Relaxed point defects in SrCuSeF (P4/nmm)

Each is one defect in a periodic cell, named by the atoms that it adds and removes. Nearby atoms may have rearranged, and its site needn't be the most stable one. Unless it was free, the lattice is the bulk crystal's, which may come from another functional.

One F vacancy (Cu16F15Se16Sr16, charge +1), loosely relaxed in r2SCAN:
63
Lattice="-8.1001 -8.1001 0 8.1001 -8.1001 0 0 -8.1001 8.8463" pbc="T T T"
Cu 1.026 -13.176 0.027
Cu 3.032 -11.181 0.013
Cu -7.072 -9.117 0.023
Cu -3.05 -9.118 0.025
Cu 3.037 -7.091 0.02
Cu -3.05 -5.072 0.028
Cu 1.02 -5.077 0.007
Cu 5.061 -5.081 0.009
Se 3.038 -13.2 1.536
Se -1.032 -13.149 1.474
Se -5.065 -9.068 1.526
Se -0.989 -9.12 1.477
Se 3.038 -9.132 1.477
Se 7.066 -9.122 1.473
Se -0.991 -5.05 1.476
Se 3.041 -5.032 1.474
Sr 0.898 -15.184 2.86
Sr -2.91 -7.082 2.859
Sr -3.058 -15.185 2.988
Sr -7.078 -11.123 3.003
Sr -3.044 -11.122 3.003
Sr 1.024 -11.146 3.004
Sr 5.055 -11.149 3.004
Sr 1.034 -7.083 2.986
F 1.11 -17.11 4.418
F -1.02 -15.187 4.397
F 1.106 -13.257 4.419
F 4.963 -13.256 4.421
F -3.037 -13.157 4.422
F -5.062 -11.143 4.438
F -1.011 -11.138 4.421
F 3.038 -11.127 4.444
F 7.089 -11.134 4.42
F 1.008 -9.112 4.421
F 5.064 -9.113 4.422
F -3.14 -9.011 4.419
F -1.002 -7.087 4.399
F 3.038 -7.085 4.417
F 1.008 -5.057 4.42
Sr -0.999 -17.198 5.836
Sr -1.002 -13.175 5.838
Sr 7.074 -13.172 5.832
Sr -1.029 -9.102 5.835
Sr -5.067 -13.185 5.853
Sr 3.034 -9.084 5.854
Sr 3.031 -17.327 5.979
Sr 3.031 -13.052 5.977
Se 1.055 -15.185 7.315
Se 5.015 -15.182 7.308
Se 1.005 -19.264 7.368
Se -3.026 -19.219 7.365
Se -7.114 -15.192 7.372
Se -3.017 -15.188 7.37
Se -3.037 -11.162 7.369
Se 0.998 -11.117 7.363
Cu -5.066 -19.18 8.833
Cu -1.013 -19.228 8.826
Cu 1.023 -17.2 8.839
Cu 5.056 -17.197 8.835
Cu -5.065 -15.172 8.81
Cu -0.965 -15.188 8.817
Cu 7.03 -15.19 8.814
Cu -1.016 -11.129 8.824

One F vacancy (Cu16F15Se16Sr16, charge -1), relaxed in r2SCAN:
63
Lattice="-8.1001 -8.1001 0 8.1001 -8.1001 0 0 -8.1001 8.8463" pbc="T T T"
Cu 1.031 -13.151 0.012
Cu 3.038 -11.17 0.019
Cu -3.048 -9.133 0.028
Cu 5.064 -9.107 0
Cu -5.056 -7.093 0.017
Cu 7.077 -7.087 0.005
Cu -3.052 -5.067 0.027
Cu 1.019 -1.044 0.028
Se -1.011 -13.151 1.487
Se 3.034 -13.172 1.521
Se -5.066 -9.106 1.521
Se -1.014 -9.113 1.489
Se 3.031 -9.096 1.47
Se 7.084 -9.116 1.497
Se -1.02 -5.063 1.489
Se 3.033 -5.053 1.467
Sr -3.035 -15.183 2.982
Sr 0.993 -15.187 3.021
Sr -7.097 -11.139 2.976
Sr -3.031 -11.139 2.978
Sr 1.003 -11.132 2.976
Sr 5.068 -11.131 2.98
Sr -3.044 -7.085 3.048
Sr 0.998 -7.084 2.985
F 0.971 -17.248 4.422
F -3.044 -13.163 4.42
F 0.97 -13.123 4.421
F 5.102 -13.123 4.421
F -5.061 -11.159 4.389
F -1.015 -11.137 4.422
F 3.037 -11.115 4.389
F 7.086 -11.136 4.422
F -2.999 -9.147 4.419
F 1.012 -9.108 4.42
F 5.055 -9.106 4.42
F 3.036 -7.085 4.422
F 1.014 -5.063 4.422
F -1.041 -15.185 4.452
F -0.991 -7.086 4.461
Sr 3.03 -17.207 5.795
Sr 3.028 -13.165 5.794
Sr -1.022 -17.219 5.86
Sr -5.063 -13.153 5.858
Sr -1.023 -13.153 5.863
Sr 7.092 -13.154 5.865
Sr -1.01 -9.119 5.866
Sr 3.035 -9.121 5.855
Se -3.034 -19.241 7.344
Se 1.02 -19.229 7.343
Se 1.028 -15.181 7.307
Se 5.072 -15.186 7.345
Se 1.012 -11.147 7.338
Se -7.078 -15.194 7.374
Se -3.038 -15.193 7.381
Se -3.038 -11.137 7.359
Cu -3.032 -21.263 8.844
Cu -5.061 -19.185 8.829
Cu -1.006 -19.219 8.821
Cu 1.005 -17.191 8.821
Cu -0.951 -15.195 8.815
Cu 3.033 -15.172 8.811
Cu 0.993 -13.177 8.839
Cu -1.004 -11.139 8.835

One Se vacancy (Cu16F16Se15Sr16, charge +2), relaxed in r2SCAN:
63
Lattice="-8.1001 -8.1001 0 8.1001 -8.1001 0 0 -8.1001 8.8463" pbc="T T T"
Cu -2.908 -13.164 0
Cu -3.161 -9.115 0.007
Cu -3.166 -5.065 0.009
Cu 1.014 -1.058 0.021
Cu 1.014 -9.622 0.206
Cu -1.525 -7.086 0.192
Cu 3.547 -7.084 0.198
Cu 1.014 -4.546 0.213
Se -1.003 -9.101 1.381
Se 3.033 -9.106 1.38
Se -1.004 -5.072 1.382
Se 3.032 -5.067 1.385
Se -0.979 -13.193 1.514
Se 3.006 -13.192 1.517
Se -5.087 -9.086 1.531
Se 7.109 -9.088 1.53
Sr -3.035 -11.141 2.94
Sr 5.063 -11.142 2.94
Sr 1.016 -7.088 2.929
Sr 1.015 -15.188 3.046
Sr -2.996 -15.188 3.059
Sr 1.015 -11.181 3.057
Sr -7.086 -11.098 3.066
Sr -3.078 -7.088 3.062
F -3.05 -13.145 4.391
F 5.072 -13.145 4.392
F -5.041 -11.153 4.391
F 7.069 -11.151 4.391
F -1.03 -11.129 4.389
F 3.058 -11.128 4.388
F -3.027 -9.135 4.389
F 1.01 -9.109 4.374
F 5.05 -9.135 4.389
F -1.005 -7.091 4.375
F 3.032 -7.09 4.375
F 1.011 -5.072 4.38
F 1.01 -17.171 4.548
F -0.972 -15.188 4.545
F 2.998 -15.188 4.546
F 1.009 -13.2 4.545
Sr -1.093 -17.288 5.834
Sr 3.113 -17.29 5.831
Sr -5.08 -13.183 5.801
Sr 7.102 -13.182 5.8
Sr -1.091 -13.088 5.836
Sr 3.111 -13.086 5.834
Sr -0.999 -9.099 5.799
Sr 3.02 -9.098 5.799
Se -3.044 -15.191 7.242
Se 5.062 -15.187 7.241
Se 1.011 -19.244 7.251
Se 1.012 -11.128 7.253
Se -3.039 -19.24 7.372
Se -7.091 -15.2 7.392
Se -3.038 -11.142 7.374
Cu 1.015 -21.236 8.819
Cu -1.009 -19.361 8.82
Cu 3.031 -19.364 8.819
Cu -5.068 -19.093 8.817
Cu 5.19 -17.208 8.834
Cu -5.011 -15.198 8.814
Cu 7.03 -15.2 8.812
Cu -1.009 -10.995 8.818

One Se vacancy (Cu16F16Se15Sr16, charge -2), relaxed in r2SCAN:
63
Lattice="-8.1001 -8.1001 0 8.1001 -8.1001 0 0 -8.1001 8.8463" pbc="T T T"
Cu 1.022 -13.07 0.03
Cu 3.039 -11.158 0.037
Cu -5.026 -11.106 0.044
Cu -1.024 -11.144 0.041
Cu -3.013 -9.107 0.031
Cu 5.042 -9.113 0.038
Cu -3.028 -5.104 0.036
Cu 5.052 -5.101 0.039
Cu -1.06 -3.026 0.043
Cu 1.026 -1.075 0.028
Cu -0.954 -15.181 0.068
Cu -5.127 -7.081 0.071
Se -0.984 -13.163 1.54
Se 3.022 -13.17 1.546
Se -5.074 -9.099 1.545
Se -1.071 -9.136 1.539
Se 7.114 -9.11 1.535
Se -1.078 -5.043 1.531
Se 3.111 -9.164 1.558
Se 3.117 -5.018 1.555
Sr 1.021 -7.087 2.827
Sr -3.074 -15.188 3.001
Sr 1.012 -15.185 3.029
Sr -7.083 -11.138 2.999
Sr -3.029 -11.131 3.042
Sr 1.017 -11.135 3.004
Sr 5.07 -11.146 3.044
Sr -2.99 -7.087 3.013
F -1.026 -15.185 4.445
F 1.009 -9.108 4.41
F -0.95 -7.088 4.42
F 2.984 -7.089 4.411
F 1.01 -5.065 4.408
F -0.991 -19.222 4.462
F -3.061 -17.205 4.471
F 1.011 -17.172 4.491
F 3.045 -15.186 4.455
F -3.059 -13.168 4.472
F 1.01 -13.197 4.496
F 5.084 -13.177 4.485
F -0.991 -11.154 4.466
F 3.024 -11.174 4.473
F -5.076 -11.104 4.467
F -3.014 -9.098 4.483
Sr -5.105 -13.148 5.848
Sr -1.061 -17.181 5.893
Sr 3.074 -17.172 5.909
Sr -1.06 -13.193 5.899
Sr 3.073 -13.204 5.915
Sr 7.129 -13.152 5.864
Sr -0.971 -9.124 5.867
Sr 2.994 -9.13 5.852
Se -3.033 -19.248 7.375
Se -7.087 -15.178 7.402
Se -3.243 -15.2 7.352
Se 5.246 -15.197 7.37
Se -3.048 -11.147 7.372
Se 1.009 -19.043 7.469
Se 1.012 -11.321 7.49
Cu 0.999 -16.348 8.062
Cu 0.995 -14.046 8.062
Cu -1.066 -15.207 8.507
Cu 3.055 -15.197 8.564

One Se vacancy (Cu16F16Se15Sr16, charge -1, atomic moments summing to 0.5 μB), loosely relaxed in r2SCAN:
63
Lattice="-8.1001 -8.1001 0 8.1001 -8.1001 0 0 -8.1001 8.8463" pbc="T T T"
Cu -1.009 -15.195 0.027
Cu -3.033 -13.194 0.034
Cu 1.022 -13.089 0.016
Cu -1.031 -11.158 0.028
Cu 3.05 -11.169 0.028
Cu -5.03 -11.095 0.025
Cu -3.037 -9.115 0.03
Cu 5.062 -9.118 0.032
Cu -5.087 -7.087 0.03
Cu -3.041 -5.093 0.033
Cu -1.051 -3.011 0.026
Cu 1.025 -1.078 0.015
Se -0.996 -13.175 1.522
Se 3.033 -13.178 1.53
Se -5.065 -9.098 1.529
Se -1.031 -9.105 1.48
Se 3.078 -9.127 1.501
Se 7.102 -9.106 1.522
Se -1.033 -5.075 1.473
Se 3.078 -5.051 1.497
Sr 1.018 -7.085 2.897
Sr -3.061 -15.187 3.003
Sr 1.015 -15.185 3.004
Sr -7.083 -11.138 2.984
Sr -3.033 -11.133 3.008
Sr 1.017 -11.134 2.983
Sr 5.069 -11.141 3.008
Sr -3.006 -7.087 3.011
F -0.996 -19.223 4.444
F -0.997 -11.15 4.44
F 3.029 -11.16 4.446
F -5.071 -11.114 4.449
F 1.01 -9.114 4.414
F -0.975 -7.087 4.426
F 3.005 -7.088 4.421
F 1.01 -5.058 4.417
F -3.051 -17.212 4.455
F 1.011 -17.176 4.483
F -1.005 -15.186 4.458
F 3.028 -15.186 4.467
F -3.05 -13.16 4.455
F 1.012 -13.193 4.484
F 5.074 -13.163 4.458
F -3.026 -9.11 4.457
Sr -1.042 -17.19 5.897
Sr 3.059 -17.185 5.904
Sr -5.092 -13.151 5.857
Sr -1.041 -13.183 5.898
Sr 3.058 -13.187 5.905
Sr 7.114 -13.153 5.864
Sr -0.987 -9.123 5.864
Sr 3.006 -9.126 5.858
Se -3.166 -15.197 7.333
Se 5.163 -15.2 7.345
Se -3.031 -19.249 7.365
Se 1.009 -19.084 7.44
Se -7.092 -15.181 7.398
Se -3.047 -11.15 7.364
Se 1.015 -11.282 7.456
Cu 1.001 -16.411 8.333
Cu 0.999 -13.966 8.332
Cu -1.074 -15.197 8.645
Cu 3.07 -15.188 8.697

One Sr vacancy (Cu16F16Se16Sr15, charge -2), loosely relaxed in r2SCAN:
63
Lattice="-8.1001 -8.1001 0 8.1001 -8.1001 0 0 -8.1001 8.8463" pbc="T T T"
Cu -0.957 -15.181 0.007
Cu 1.016 -13.214 0.044
Cu -3.014 -13.114 0.014
Cu -3.046 -9.161 0.036
Cu 1.016 -9.153 0.024
Cu 5.076 -9.164 0.031
Cu -7.088 -9.04 0.036
Cu -5.119 -7.083 -0.001
Cu -3.05 -5.021 0.018
Cu -1.062 -3.013 0.001
Se -1.016 -13.151 1.476
Se 3.05 -13.155 1.475
Se -5.058 -9.109 1.479
Se -1.008 -9.109 1.489
Se 3.041 -9.107 1.487
Se 7.083 -9.112 1.481
Se -1.008 -5.064 1.482
Se 3.043 -5.057 1.478
Sr -2.948 -15.187 2.972
Sr 1.016 -11.222 2.98
Sr -3.036 -11.134 2.958
Sr 5.064 -11.137 2.96
Sr -7.084 -11.049 2.975
Sr -3.122 -7.087 2.972
Sr 1.014 -7.085 2.974
F -3.056 -13.144 4.398
F 5.075 -13.145 4.401
F -5.043 -11.153 4.396
F 7.07 -11.153 4.395
F -1.032 -11.121 4.397
F 3.059 -11.122 4.399
F -3.026 -9.129 4.4
F 1.01 -9.124 4.395
F 5.046 -9.129 4.398
F -1.026 -7.088 4.394
F 3.053 -7.088 4.391
F 1.01 -5.048 4.392
F 1.011 -17.371 4.553
F -1.172 -15.187 4.552
F 3.199 -15.187 4.556
F 1.011 -13.002 4.556
Sr -0.992 -17.193 5.81
Sr 3.011 -17.194 5.814
Sr -5.066 -13.16 5.827
Sr -0.992 -13.182 5.811
Sr 3.01 -13.18 5.816
Sr 7.085 -13.159 5.828
Sr -1.016 -9.115 5.83
Sr 3.034 -9.113 5.829
Se -3.042 -19.232 7.29
Se -7.089 -15.18 7.299
Se -3.038 -11.137 7.292
Se 1.007 -19.268 7.381
Se -3.073 -15.192 7.377
Se 1.007 -15.196 7.399
Se 5.093 -15.19 7.382
Se 1.006 -11.098 7.382
Cu -1.065 -19.251 8.835
Cu 3.078 -19.253 8.836
Cu -5.024 -19.209 8.84
Cu -1.053 -15.187 8.823
Cu 3.063 -15.182 8.819
Cu 1.016 -13.135 8.841

One interstitial F atom (Cu16F17Se16Sr16, charge -1), loosely relaxed in r2SCAN:
65
Lattice="-8.1001 -8.1001 0 8.1001 -8.1001 0 0 -8.1001 8.8463" pbc="T T T"
Cu -1.011 -15.216 0.034
Cu -1.034 -11.121 0.023
Cu -3.021 -9.127 0.04
Cu 0.987 -9.11 0.039
Cu 5.098 -9.112 0.041
Cu -1.015 -7.115 0.037
Cu 1.044 -5.066 0.026
Cu 5.04 -5.069 0.025
Cu 3.031 -3.055 0.004
Cu -1.001 -3.02 0.017
Cu 1.007 -1.039 0.031
Se 3.041 -13.143 0.65
Se -1.034 -13.164 1.545
Se -5.06 -9.123 1.542
Se -1.017 -9.119 1.543
Se 3.041 -9.089 1.527
Se 7.1 -9.12 1.542
Se -0.987 -5.062 1.543
Se 3.041 -5.057 1.54
Sr -3.03 -15.192 3.036
Sr 1.138 -15.066 3.02
Sr 1.128 -11.259 3.006
Sr 4.958 -11.255 3
Sr -7.088 -11.136 3.038
Sr -3.032 -11.135 3.036
Sr 1.009 -7.091 3.038
Sr -3.154 -6.969 3.015
F 3.033 -13.204 3.358
F 1.03 -17.182 4.397
F -0.978 -15.173 4.395
F -0.981 -11.158 4.391
F 7.061 -11.157 4.395
F -3.056 -9.084 4.396
F 1.03 -9.149 4.391
F 5.046 -9.148 4.391
F -1.043 -7.072 4.398
F -5.061 -15.167 4.471
F -7.065 -13.164 4.477
F -3.065 -13.163 4.475
F -5.06 -11.163 4.473
F 3.044 -11.02 4.55
F 3.043 -15.325 4.584
F 0.882 -13.157 4.571
F 5.192 -13.156 4.568
Sr -1.015 -17.216 5.781
Sr 3.036 -13.164 5.814
Sr -1.014 -9.118 5.78
Sr 3.035 -17.261 5.908
Sr -1.058 -13.164 5.899
Sr 7.129 -13.164 5.907
Sr 3.037 -9.08 5.894
Sr -5.067 -13.162 6.022
Se 0.924 -19.163 7.298
Se -7.161 -15.266 7.298
Se -2.964 -15.264 7.3
Se -2.955 -11.063 7.292
Se -3.043 -19.241 7.389
Se 0.999 -15.192 7.39
Se 5.073 -15.191 7.393
Se 1.014 -11.144 7.384
Cu 3.037 -18.927 8.698
Cu -5.064 -15.47 8.723
Cu -2.74 -13.172 8.746
Cu 0.72 -21.275 8.75
Cu 3.032 -15.136 8.824

One interstitial Se atom (Cu16F16Se17Sr16, charge -2), relaxed in r2SCAN:
65
Lattice="-8.1001 -8.1001 0 8.1001 -8.1001 0 0 -8.1001 8.8463" pbc="T T T"
Cu -3.052 -13.173 0.04
Cu -1.055 -11.119 0.034
Cu -3.027 -9.141 0.041
Cu 5.096 -9.107 0.049
Cu -1.008 -7.102 0.032
Cu 3.026 -7.058 0.033
Cu 7.076 -7.103 0.031
Cu 1.025 -5.068 0.049
Cu 3.035 -3.064 0.032
Cu -0.986 -3.031 0.033
Cu 1.012 -1.053 0.042
Cu 0.998 -9.075 0.056
Se -1.042 -13.164 1.577
Se -5.058 -9.143 1.57
Se -1.016 -9.111 1.57
Se 3.048 -9.085 1.565
Se 7.098 -9.116 1.569
Se -0.988 -5.065 1.575
Se 3.038 -5.064 1.571
Se 3.053 -13.164 2.74
Sr -3.021 -15.202 3.008
Sr -7.097 -11.126 3.012
Sr -3.023 -11.125 3.011
Sr 1.002 -7.101 3.011
Sr 1.038 -15.166 3.115
Sr 1.04 -11.16 3.113
Sr 5.051 -11.156 3.122
Sr -3.049 -7.071 3.125
F -0.983 -19.251 4.446
F -3.05 -17.187 4.444
F 1.025 -17.233 4.441
F -1.032 -15.175 4.439
F -3.015 -13.164 4.41
F -1.032 -11.151 4.437
F -5.061 -11.116 4.411
F -3.051 -9.14 4.446
F 1.024 -9.093 4.44
F -0.982 -7.076 4.447
F 3.04 -7.112 4.406
F 0.991 -5.063 4.413
F 3.041 -15.375 4.677
F 0.828 -13.161 4.672
F 5.255 -13.162 4.686
F 3.042 -10.953 4.676
Sr -5.061 -13.165 5.72
Sr -1.014 -17.209 5.818
Sr 3.039 -13.164 5.774
Sr -1.012 -9.116 5.819
Sr 3.034 -17.289 5.959
Sr -1.091 -13.165 5.953
Sr 7.169 -13.163 5.966
Sr 3.035 -9.038 5.954
Se 0.853 -19.072 7.307
Se -7.238 -15.353 7.292
Se -2.891 -15.343 7.288
Se -2.882 -10.99 7.29
Se -3.058 -19.256 7.418
Se 1.019 -15.171 7.422
Se 5.048 -15.181 7.428
Se 1.029 -11.16 7.42
Se -5.077 -13.163 8.595
Cu 0.675 -21.271 8.83
Cu 3.035 -18.908 8.806
Cu -5.063 -15.528 8.8
Cu -2.715 -13.173 8.823

One interstitial Se atom (Cu16F16Se17Sr16, charge -1, atomic moments summing to 0.7 μB), loosely relaxed in r2SCAN:
65
Lattice="-8.1001 -8.1001 0 8.1001 -8.1001 0 0 -8.1001 8.8463" pbc="T T T"
Cu -1.019 -15.209 0.033
Cu -3.036 -13.176 0.039
Cu -5.066 -11.151 0.03
Cu -1.052 -11.115 0.033
Cu -3.024 -9.137 0.045
Cu -1.009 -7.109 0.033
Cu 3.031 -7.097 0.03
Cu -0.992 -3.028 0.031
Cu 1.011 -1.051 0.04
Se 3.022 -13.155 0.068
Cu 0.994 -9.094 0.056
Cu 5.099 -9.106 0.051
Cu 1.009 -5.071 0.052
Se 3.039 -5.07 1.539
Se -1.021 -13.164 1.576
Se -5.058 -9.122 1.571
Se -1.013 -9.114 1.559
Se 3.046 -9.109 1.572
Se 7.101 -9.117 1.555
Se -1.01 -5.066 1.574
Se 3.053 -13.164 2.673
Sr -3.039 -15.184 3.027
Sr -7.08 -11.142 3.03
Sr -3.04 -11.143 3.028
Sr 1.02 -7.084 3.031
Sr 1.009 -15.196 3.108
Sr 1.009 -11.131 3.109
Sr 5.082 -11.125 3.116
Sr -3.018 -7.103 3.116
F -5.06 -15.176 4.449
F -1.033 -15.18 4.448
F -5.061 -11.149 4.45
F -1.033 -11.146 4.448
F -0.983 -19.245 4.456
F -3.045 -17.185 4.455
F 1.019 -17.233 4.451
F -7.076 -13.162 4.452
F -3.052 -13.162 4.451
F -3.045 -9.141 4.455
F 1.019 -9.092 4.452
F -0.982 -7.082 4.456
F 3.041 -15.315 4.648
F 0.888 -13.162 4.645
F 3.04 -11.012 4.649
F 5.193 -13.163 4.654
Sr -1.014 -17.209 5.849
Sr -1.012 -9.116 5.85
Sr 3.035 -17.263 5.918
Sr -5.066 -13.162 5.89
Sr -1.065 -13.164 5.915
Sr 3.038 -13.165 5.858
Sr 7.14 -13.163 5.926
Sr 3.035 -9.062 5.919
Se 0.893 -19.117 7.302
Se -7.201 -15.307 7.296
Se -2.928 -15.302 7.295
Se -2.923 -11.027 7.293
Se -3.047 -19.244 7.413
Se 1.011 -15.186 7.418
Se 5.061 -15.192 7.419
Se 1.015 -11.149 7.414
Cu 0.613 -21.256 8.693
Cu 3.038 -18.839 8.675
Cu -5.064 -15.575 8.681
Cu -2.655 -13.167 8.688

One interstitial Sr atom (Cu16F16Se16Sr17, charge +2), relaxed in r2SCAN:
65
Lattice="-8.1001 -8.1001 0 8.1001 -8.1001 0 0 -8.1001 8.8463" pbc="T T T"
Cu -3.15 -13.06 0.017
Cu -1.142 -11.034 0.019
Cu 3.166 -11.031 0.014
Cu 1.013 -9.382 0.048
Cu -2.955 -9.199 0.018
Cu 4.986 -9.199 0.021
Cu -1.193 -7.063 0.02
Cu 1.015 -5.066 0.022
Cu -2.911 -4.941 0.015
Sr 1.039 -15.133 0.35
Cu 1.014 -12.213 0.298
Cu -4.148 -7.053 0.292
Cu 6.224 -7.072 0.265
Cu 1.023 -1.845 0.289
Se -0.984 -13.169 1.427
Se 3.029 -13.157 1.437
Se -5.08 -9.069 1.427
Se 7.126 -9.066 1.42
Se -1.004 -9.096 1.501
Se 3.034 -9.088 1.494
Se -1.002 -5.057 1.523
Se 3.035 -5.059 1.518
Sr -3.034 -11.13 3.003
Sr 5.066 -11.126 3.004
Sr 1.016 -7.089 3.043
Sr -3.033 -15.182 3.071
Sr -7.082 -11.132 3.072
Sr 1.017 -11.14 3.095
Sr -3.041 -7.084 3.091
Sr 1.016 -15.192 3.447
F 1.014 -9.173 4.32
F -1.069 -7.091 4.314
F 3.103 -7.091 4.314
F 1.014 -5 4.312
F -3.001 -13.14 4.397
F 5.026 -13.136 4.402
F -1.027 -11.171 4.406
F 3.06 -11.169 4.408
F -5.037 -11.102 4.395
F 7.072 -11.101 4.393
F -3.068 -9.131 4.405
F 5.092 -9.125 4.398
F 1.014 -17.258 4.522
F -1.057 -15.188 4.515
F 3.081 -15.188 4.53
F 1.014 -13.122 4.529
Sr -5.052 -13.155 5.756
Sr 7.077 -13.152 5.759
Sr -1.019 -9.124 5.769
Sr 3.045 -9.121 5.767
Sr -1.042 -17.24 5.903
Sr 3.065 -17.242 5.909
Sr -1.037 -13.144 5.904
Sr 3.062 -13.141 5.908
Se 1.011 -7.089 6.558
Se 1.016 -19.21 7.144
Se -2.994 -15.185 7.166
Se 5.01 -15.184 7.175
Se 1.016 -11.213 7.221
Se -3.042 -19.232 7.325
Se -3.024 -11.13 7.325
Se 0.995 -15.235 7.459
Cu 3.163 -15.16 8.825
Cu -1.046 -11.27 8.805
Cu 3.088 -11.277 8.802

One interstitial Sr atom (Cu16F16Se16Sr17, charge +1, atomic moments summing to 0.5 μB), loosely relaxed in r2SCAN:
65
Lattice="-8.1001 -8.1001 0 8.1001 -8.1001 0 0 -8.1001 8.8463" pbc="T T T"
Cu -3.101 -13.009 0.041
Cu -1.143 -11.059 0.025
Cu 3.174 -11.058 0.023
Cu -2.983 -9.252 0.028
Cu 5.012 -9.248 0.029
Cu 3.374 -7.069 0.045
Cu -2.968 -4.906 0.039
Cu -1.125 -3.115 -0.001
Cu 1.013 -9.491 0.105
Cu -1.36 -7.079 0.063
Cu 1.018 -4.738 0.071
Sr 1.021 -15.181 0.31
Cu 1.015 -12.177 0.341
Cu -4.091 -7.081 0.301
Cu 6.132 -7.082 0.301
Cu 1.015 -1.965 0.318
Se -0.974 -13.199 1.433
Se 3.006 -13.195 1.432
Se -5.1 -9.083 1.428
Se 7.133 -9.076 1.426
Se -1.024 -9.101 1.491
Se 3.052 -9.095 1.485
Se -1.014 -5.059 1.496
Se 3.046 -5.059 1.496
Sr 1.016 -7.087 2.946
Sr -3.034 -11.136 2.999
Sr 5.066 -11.136 2.998
Sr -3.004 -15.188 3.105
Sr 1.017 -11.162 3.117
Sr -7.082 -11.115 3.109
Sr -3.065 -7.088 3.102
Sr 1.02 -15.19 3.408
F 1.014 -9.149 4.265
F -1.056 -7.089 4.267
F 3.083 -7.089 4.266
F 1.015 -5.025 4.266
F -1.038 -19.191 4.403
F -2.988 -17.241 4.403
F -2.987 -13.134 4.403
F 5.015 -13.137 4.403
F -1.039 -11.184 4.406
F 3.071 -11.184 4.406
F -5.028 -11.091 4.405
F -3.085 -9.138 4.406
F 1.015 -17.232 4.531
F -1.023 -15.192 4.528
F 3.058 -15.191 4.535
F 1.015 -13.147 4.531
Sr -5.059 -13.162 5.734
Sr 7.086 -13.16 5.736
Sr -1.014 -9.114 5.738
Sr 3.04 -9.113 5.735
Sr -1.012 -17.218 5.94
Sr 3.039 -17.219 5.943
Sr -1.013 -13.162 5.937
Sr 3.04 -13.16 5.939
Se 1.01 -7.093 6.501
Se 1.015 -19.243 7.115
Se -3.033 -15.19 7.105
Se 5.065 -15.188 7.111
Se 1.014 -11.134 7.119
Se -3.033 -19.237 7.296
Se -3.035 -11.136 7.297
Se 1.012 -15.179 7.583
Cu -4.944 -19.317 8.84

One interstitial Cu atom (Cu17F16Se16Sr16, charge +1), relaxed in r2SCAN:
65
Lattice="-8.1001 -8.1001 0 8.1001 -8.1001 0 0 -8.1001 8.8463" pbc="T T T"
Cu 1.012 -13.342 0.044
Cu -3.047 -13.132 0.044
Cu -4.849 -11.236 0.039
Cu -3.03 -9.114 0.027
Cu 5.043 -9.1 0.03
Cu -4.898 -6.922 0.003
Cu -3.031 -5.062 0.036
Cu 1.015 -4.808 0.039
Cu -1.21 -3.147 0.04
Cu 6.828 -6.928 0.075
Cu -7.136 -7.893 0.294
Cu 1.026 -2.143 0.287
Se -5.147 -9.075 1.401
Se 7.175 -9.084 1.406
Se -1.001 -13.103 1.513
Se 3.038 -13.108 1.512
Se -1.029 -9.081 1.493
Se 3.058 -9.079 1.497
Se -0.999 -5.056 1.518
Se 3.03 -5.056 1.516
Sr -3.035 -15.16 3.018
Sr -3.028 -11.094 3.014
Sr 1.021 -11.091 3.007
Sr 5.066 -11.103 3.014
Sr -3.031 -7.06 3.012
Sr 1.02 -7.066 3.01
Sr 1.022 -15.118 3.159
Sr -7.079 -11.135 3.155
F -1.024 -19.186 4.45
F -3.003 -17.181 4.421
F -5.036 -15.153 4.406
F -1.024 -15.174 4.45
F -7.08 -13.148 4.441
F -3.031 -13.127 4.405
F 1.016 -13.106 4.443
F 5.067 -13.131 4.409
F -5.034 -11.08 4.45
F -1.021 -11.104 4.405
F 3.062 -11.107 4.404
F -3.061 -9.077 4.426
F 1.018 -9.079 4.415
F -1.022 -7.055 4.405
F 1.017 -17.177 4.477
F 3.064 -15.174 4.453
Sr -5.028 -13.116 5.839
Sr -1.036 -13.141 5.841
Sr 3.065 -13.139 5.841
Sr 7.069 -13.122 5.84
Sr -1.021 -9.079 5.835
Sr 3.058 -9.081 5.83
Sr -1 -17.18 5.907
Sr 3.032 -17.18 5.909
Se -7.061 -15.042 7.082
Se 1.012 -11.213 7.084
Se -3.017 -19.214 7.333
Se -3.016 -15.17 7.345
Se 5.044 -15.162 7.337
Se -3.051 -11.109 7.345
Se 1.019 -19.238 7.403
Se 1.012 -15.119 7.403
Cu -1.011 -19.188 8.831
Cu 3.043 -19.187 8.842
Cu 1.015 -17.183 8.845
Cu -1.014 -15.173 8.837
Cu 3.035 -15.172 8.836
